Relaxed structures: Im-3m Fe(110) on I41/amd YVO4(100)

8 cells of Fe(110) on 1 of YVO4(100), with [3-31] along [001]; the film is strained by +1.8% and −4.9% in the plane and +1.7% along its normal. The learned potential PET-MAD placed the film on the substrate, for up to three pairs of terminations. DFT then relaxed up to 6 Å on each side of the interface, with the rest of the substrate held and the rest of the film rigid, and the same atoms of each slab alone.

The strained slab of Im-3m Fe(110) alone (Fe48), relaxed in r2SCAN+rVV10:
48
Lattice="6.2837 0 0 0 7.1039 0 0 0 24" pbc="T T F"
Fe 5.112 0.455 6.887
Fe 1.185 1.343 6.887
Fe 3.541 2.231 6.887
Fe 5.897 3.119 6.887
Fe 1.97 4.007 6.887
Fe 4.326 4.895 6.887
Fe 0.399 5.783 6.887
Fe 2.755 6.671 6.887
Fe 0.792 0.011 8.919
Fe 3.148 0.899 8.919
Fe 5.505 1.787 8.919
Fe 1.577 2.675 8.919
Fe 3.934 3.563 8.919
Fe 0.006 4.451 8.919
Fe 2.363 5.339 8.919
Fe 4.719 6.227 8.919
Fe 5.112 0.455 10.966
Fe 1.185 1.343 10.966
Fe 3.541 2.231 10.966
Fe 5.897 3.119 10.966
Fe 1.97 4.007 10.966
Fe 4.326 4.895 10.966
Fe 0.399 5.783 10.966
Fe 2.755 6.671 10.966
Fe 0.792 0.011 13.027
Fe 3.148 0.899 13.027
Fe 5.505 1.787 13.027
Fe 1.577 2.675 13.027
Fe 3.934 3.563 13.027
Fe 0.006 4.451 13.027
Fe 2.363 5.339 13.027
Fe 4.719 6.227 13.027
Fe 5.112 0.455 15.08
Fe 1.185 1.343 15.08
Fe 3.541 2.231 15.08
Fe 5.897 3.119 15.08
Fe 1.97 4.007 15.08
Fe 4.326 4.895 15.08
Fe 0.399 5.783 15.08
Fe 2.755 6.671 15.08
Fe 0.792 0.011 17.133
Fe 3.148 0.899 17.133
Fe 5.505 1.787 17.133
Fe 1.577 2.675 17.133
Fe 3.934 3.563 17.133
Fe 0.006 4.451 17.133
Fe 2.363 5.339 17.133
Fe 4.719 6.227 17.133
